Relaxed structures from a DFT study of CHCCHC adsorbed on Rh(111)

They can include metastable forms and reference structures, such as a clean host or a free molecule. Learned potentials proposed many of the starting structures, and made any amorphous part.

A slab (C4H2Rh64), relaxed in rev-vdW-DF2 with the first 32 atoms held:
70
Lattice="10.7803 0 0 -5.3901 9.336 0 0 0 22.5" pbc="T T F"
Rh 0 1.556 6
Rh 2.695 1.556 6
Rh 5.39 1.556 6
Rh 8.085 1.556 6
Rh -1.347 3.89 6
Rh 1.347 3.89 6
Rh 4.043 3.89 6
Rh 6.738 3.89 6
Rh -2.695 6.224 6
Rh 0 6.224 6
Rh 2.695 6.224 6
Rh 5.39 6.224 6
Rh -4.043 8.558 6
Rh -1.348 8.558 6
Rh 1.348 8.558 6
Rh 4.043 8.558 6
Rh 1.347 0.778 8.2
Rh 4.043 0.778 8.2
Rh 6.738 0.778 8.2
Rh 9.433 0.778 8.2
Rh 0 3.112 8.2
Rh 2.695 3.112 8.2
Rh 5.39 3.112 8.2
Rh 8.085 3.112 8.2
Rh -1.347 5.446 8.2
Rh 1.347 5.446 8.2
Rh 4.043 5.446 8.2
Rh 6.738 5.446 8.2
Rh -2.695 7.78 8.2
Rh 0 7.78 8.2
Rh 2.695 7.78 8.2
Rh 5.39 7.78 8.2
Rh -2.695 4.678 10.35
Rh 2.688 0.01 10.376
Rh 5.386 0.009 10.366
Rh 8.08 0.003 10.368
Rh 1.349 2.336 10.365
Rh 4.037 2.332 10.371
Rh 6.717 2.335 10.38
Rh 9.428 2.336 10.367
Rh 0.005 4.667 10.359
Rh 2.704 4.66 10.382
Rh 5.393 4.671 10.353
Rh -1.352 7.016 10.368
Rh 1.354 7.007 10.36
Rh 4.049 6.991 10.373
Rh 6.736 6.996 10.372
Rh 5.389 9.334 10.364
Rh 8.099 1.547 12.541
Rh -0.002 1.55 12.531
Rh -1.337 3.895 12.538
Rh 1.311 3.894 12.527
Rh -2.658 6.245 12.524
Rh 0.001 6.224 12.524
Rh 2.65 6.252 12.527
Rh -4.072 8.544 12.537
Rh -1.345 8.531 12.529
Rh 1.352 8.561 12.537
Rh 4.039 8.558 12.538
Rh 2.65 1.514 12.632
Rh 3.965 3.922 12.607
Rh 6.834 3.866 12.575
Rh 5.418 1.543 12.671
Rh 5.395 6.278 12.66
C 5.527 4.676 13.778
C 3.876 1.358 14.225
C 4.533 2.573 14.193
C 4.724 3.892 14.679
H 3.825 0.655 15.062
H 4.175 4.305 15.531

A slab (C4H2Rh64), relaxed in rev-vdW-DF2 with the first 32 atoms held:
70
Lattice="10.7803 0 0 -5.3901 9.336 0 0 0 22.5" pbc="T T F"
Rh 0 1.556 6
Rh 2.695 1.556 6
Rh 5.39 1.556 6
Rh 8.085 1.556 6
Rh -1.347 3.89 6
Rh 1.347 3.89 6
Rh 4.043 3.89 6
Rh 6.738 3.89 6
Rh -2.695 6.224 6
Rh 0 6.224 6
Rh 2.695 6.224 6
Rh 5.39 6.224 6
Rh -4.043 8.558 6
Rh -1.348 8.558 6
Rh 1.348 8.558 6
Rh 4.043 8.558 6
Rh 1.347 0.778 8.2
Rh 4.043 0.778 8.2
Rh 6.738 0.778 8.2
Rh 9.433 0.778 8.2
Rh 0 3.112 8.2
Rh 2.695 3.112 8.2
Rh 5.39 3.112 8.2
Rh 8.085 3.112 8.2
Rh -1.347 5.446 8.2
Rh 1.347 5.446 8.2
Rh 4.043 5.446 8.2
Rh 6.738 5.446 8.2
Rh -2.695 7.78 8.2
Rh 0 7.78 8.2
Rh 2.695 7.78 8.2
Rh 5.39 7.78 8.2
Rh 5.399 0.001 10.347
Rh -1.344 2.331 10.371
Rh 1.341 2.34 10.367
Rh 4.039 2.333 10.36
Rh 6.742 2.335 10.358
Rh -2.688 4.673 10.388
Rh -0.017 4.673 10.365
Rh 2.681 4.671 10.36
Rh 5.394 4.673 10.366
Rh -4.039 7.005 10.373
Rh -1.349 7.012 10.361
Rh 1.326 6.997 10.393
Rh 4.037 7 10.365
Rh -2.699 9.333 10.367
Rh 2.694 9.333 10.367
Rh 5.39 9.329 10.366
Rh 0.005 1.533 12.529
Rh 5.386 1.549 12.523
Rh 2.689 1.612 12.528
Rh 8.081 1.554 12.532
Rh 1.372 3.876 12.545
Rh 4.045 3.894 12.525
Rh 6.707 3.859 12.528
Rh 2.695 6.231 12.534
Rh 5.338 6.211 12.534
Rh 1.328 8.561 12.528
Rh 4.044 8.555 12.533
Rh -1.351 3.836 12.625
Rh -2.76 6.165 12.621
Rh -1.345 8.632 12.591
Rh 0.039 6.223 12.683
Rh -4.082 8.595 12.687
C -2.653 7.88 13.83
C -0.566 4.805 14.221
C -1.31 5.964 14.205
C -2.374 6.77 14.695
H 0.026 4.398 15.046
H -3.002 6.474 15.541
